Relaxed structures from a DFT study of Pt on Mo's site in Mo (Im-3m)

They can include metastable forms and reference structures, such as a clean host or a free molecule. Learned potentials proposed many of the starting structures, and made any amorphous part.

A periodic cell (Mo127Pt), relaxed in PBEsol:
128
Lattice="0 12.5188 0 12.5188 0 0 0 0 -12.5188" pbc="T T T"
Mo 0 12.517 -12.463
Mo 1.6 1.601 -10.989
Mo 4.699 1.566 -10.952
Mo 7.823 1.566 -10.952
Mo 10.921 1.601 -10.989
Mo 1.564 4.7 -10.952
Mo 4.694 4.696 -10.955
Mo 7.827 4.696 -10.955
Mo 10.957 4.699 -10.952
Mo 1.564 7.824 -10.952
Mo 4.694 7.828 -10.955
Mo 7.827 7.828 -10.955
Mo 10.957 7.824 -10.952
Mo 1.599 10.922 -10.988
Mo 10.922 10.922 -10.988
Mo 4.698 10.959 -10.952
Mo 7.823 10.959 -10.952
Pt 0.001 0.005 -9.388
Mo 0 3.068 -9.393
Mo 3.132 3.129 -9.393
Mo 6.259 3.128 -9.393
Mo 9.387 3.129 -9.393
Mo 0 6.257 -9.393
Mo 3.13 6.257 -9.393
Mo 6.259 6.258 -9.392
Mo 9.389 6.257 -9.393
Mo 0 9.446 -9.393
Mo 3.132 9.384 -9.393
Mo 6.259 9.387 -9.393
Mo 9.387 9.384 -9.393
Mo 3.07 12.517 -9.393
Mo 6.259 12.517 -9.393
Mo 9.448 12.517 -9.393
Mo 1.601 1.602 -7.79
Mo 4.699 1.566 -7.826
Mo 7.822 1.566 -7.826
Mo 10.92 1.602 -7.79
Mo 1.564 4.7 -7.826
Mo 4.695 4.696 -7.824
Mo 7.827 4.696 -7.824
Mo 10.957 4.7 -7.826
Mo 1.564 7.824 -7.826
Mo 4.694 7.828 -7.824
Mo 7.827 7.828 -7.824
Mo 10.957 7.824 -7.826
Mo 1.6 10.921 -7.791
Mo 10.921 10.921 -7.791
Mo 4.698 10.959 -7.826
Mo 7.823 10.959 -7.826
Mo 0 3.129 -6.261
Mo 3.14 3.138 -6.253
Mo 6.259 3.127 -6.264
Mo 9.379 3.138 -6.253
Mo 0 6.257 -6.263
Mo 3.129 6.258 -6.264
Mo 6.259 6.257 -6.257
Mo 9.39 6.258 -6.264
Mo 0 9.384 -6.261
Mo 3.139 9.378 -6.254
Mo 6.259 9.388 -6.264
Mo 9.38 9.378 -6.254
Mo 0 12.517 -6.322
Mo 3.132 12.517 -6.261
Mo 6.259 12.516 -6.263
Mo 9.387 12.517 -6.261
Mo 1.564 1.566 -4.692
Mo 4.695 1.568 -4.696
Mo 7.827 1.568 -4.696
Mo 10.957 1.566 -4.692
Mo 1.567 4.696 -4.696
Mo 4.695 4.697 -4.695
Mo 7.826 4.697 -4.695
Mo 10.955 4.696 -4.696
Mo 1.567 7.828 -4.696
Mo 4.696 7.827 -4.695
Mo 7.826 7.827 -4.695
Mo 10.955 7.828 -4.696
Mo 1.564 10.959 -4.692
Mo 4.694 10.956 -4.696
Mo 7.827 10.956 -4.696
Mo 10.957 10.959 -4.692
Mo 0 3.128 -3.134
Mo 3.129 3.126 -3.133
Mo 6.259 3.134 -3.134
Mo 9.39 3.126 -3.133
Mo 0 6.258 -3.133
Mo 3.135 6.257 -3.134
Mo 6.26 6.258 -3.133
Mo 9.384 6.257 -3.134
Mo 0 9.387 -3.134
Mo 3.129 9.388 -3.133
Mo 6.259 9.383 -3.134
Mo 9.39 9.388 -3.133
Mo 0 12.517 -3.133
Mo 3.13 12.516 -3.134
Mo 6.259 12.517 -3.133
Mo 9.389 12.516 -3.134
Mo 1.564 1.566 -1.568
Mo 4.694 1.568 -1.563
Mo 7.827 1.568 -1.563
Mo 10.957 1.566 -1.568
Mo 1.567 4.696 -1.563
Mo 4.695 4.697 -1.565
Mo 7.826 4.697 -1.565
Mo 10.955 4.696 -1.563
Mo 1.567 7.828 -1.563
Mo 4.695 7.827 -1.565
Mo 7.826 7.827 -1.565
Mo 10.955 7.828 -1.563
Mo 1.564 10.959 -1.568
Mo 4.694 10.956 -1.563
Mo 7.827 10.956 -1.563
Mo 10.957 10.959 -1.568
Mo 0 3.129 -0.007
Mo 3.139 3.138 -0.013
Mo 6.26 3.126 -0.003
Mo 9.38 3.137 -0.013
Mo 0 6.257 -0.004
Mo 3.129 6.258 -0.003
Mo 6.259 6.257 -0.008
Mo 9.39 6.258 -0.003
Mo 0 9.385 -0.006
Mo 3.139 9.378 -0.013
Mo 6.259 9.388 -0.003
Mo 9.38 9.378 -0.012
Mo 3.132 12.517 -0.006
Mo 6.259 12.516 -0.004
Mo 9.387 12.517 -0.006
